Relaxed crystal structures

ZnB2O4 (Pna21), relaxed in r2SCAN:
{"group": "Pna2_1", "cell": {"a": 8.934, "b": 4.429, "c": 5.92}, "sites": [["Zn", "4a", 0.1493, 0.317, 0], ["B", "4a", 0.4049, 0.3202, 0.2484], ["B", "4a", 0.1519, 0.3206, 0.5001], ["O", "4a", 0.3124, 0.248, 0.4481], ["O", "4a", 0.3572, 0.1499, 0.048], ["O", "4a", 0.0618, 0.2532, 0.2974], ["O", "4a", 0.1094, 0.1476, 0.7009]]}

ZnB2O4 (I-42d), relaxed in r2SCAN:
{"group": "I-42d", "cell": {"a": 11.583, "c": 5.712}, "sites": [["Zn", "4b", 0, 0, 0.5], ["Zn", "8d", 0.082, 0.25, 0.125], ["B", "16e", 0.1854, 0.1481, 0.6963], ["B", "8d", 0.9999, 0.25, 0.625], ["O", "16e", 0.1616, 0.069, 0.4984], ["O", "8d", 0.2516, 0.25, 0.625], ["O", "8d", 0.25, 0.0859, 0.875], ["O", "16e", 0.0735, 0.1855, 0.7914]]}

ZnB2O4 (P21/c), relaxed in r2SCAN:
{"group": "P2_1/n", "cell": {"a": 5.962, "b": 8.927, "c": 4.441, "beta": 89.58}, "sites": [["Zn", "4e", 0.9612, 0.1368, 0.3016], ["B", "4e", 0.1921, 0.4027, 0.3101], ["B", "4e", 0.462, 0.1625, 0.3163], ["O", "4e", 0.4064, 0.3229, 0.235], ["O", "4e", 0.01, 0.3395, 0.1397], ["O", "4e", 0.2676, 0.0619, 0.2581], ["O", "4e", 0.6578, 0.1178, 0.138]]}

ZnBe3O4 (Pmn21), relaxed in r2SCAN:
{"group": "Pmn2_1", "cell": {"a": 5.668, "b": 4.883, "c": 4.574}, "sites": [["Zn", "2a", 0, 0.8389, 0], ["Be", "2a", 0, 0.1879, 0.5021], ["Be", "4b", 0.2495, 0.3407, 0.0027], ["O", "2a", 0, 0.8469, 0.4289], ["O", "2a", 0, 0.215, 0.8629], ["O", "4b", 0.2773, 0.6477, 0.8616]]}

ZnBe3O4 (P63mc), relaxed in r2SCAN:
{"group": "P6_3mc", "cell": {"a": 5.671, "c": 4.582}, "sites": [["Zn", "2b", "1/3", "2/3", 0.5], ["Be", "6c", 0.1591, 0.8409, -0.0011], ["O", "2b", "1/3", "2/3", 0.924], ["O", "6c", 0.15, 0.85, 0.3584]]}

ZnBe5O6 (Pmn21), relaxed in r2SCAN:
{"group": "Pmn2_1", "cell": {"a": 8.357, "b": 4.809, "c": 4.504}, "sites": [["Zn", "2a", 0, 0.9125, 0], ["Be", "4b", 0.1732, 0.4107, -0.0057], ["Be", "4b", 0.3338, 0.9166, 0.0031], ["Be", "2a", 0, 0.5648, 0.5019], ["O", "2a", 0, 0.9107, 0.4332], ["O", "4b", 0.1663, 0.4094, 0.3686], ["O", "2a", 0, 0.5301, 0.866], ["O", "4b", 0.3091, 0.9008, 0.3627]]}
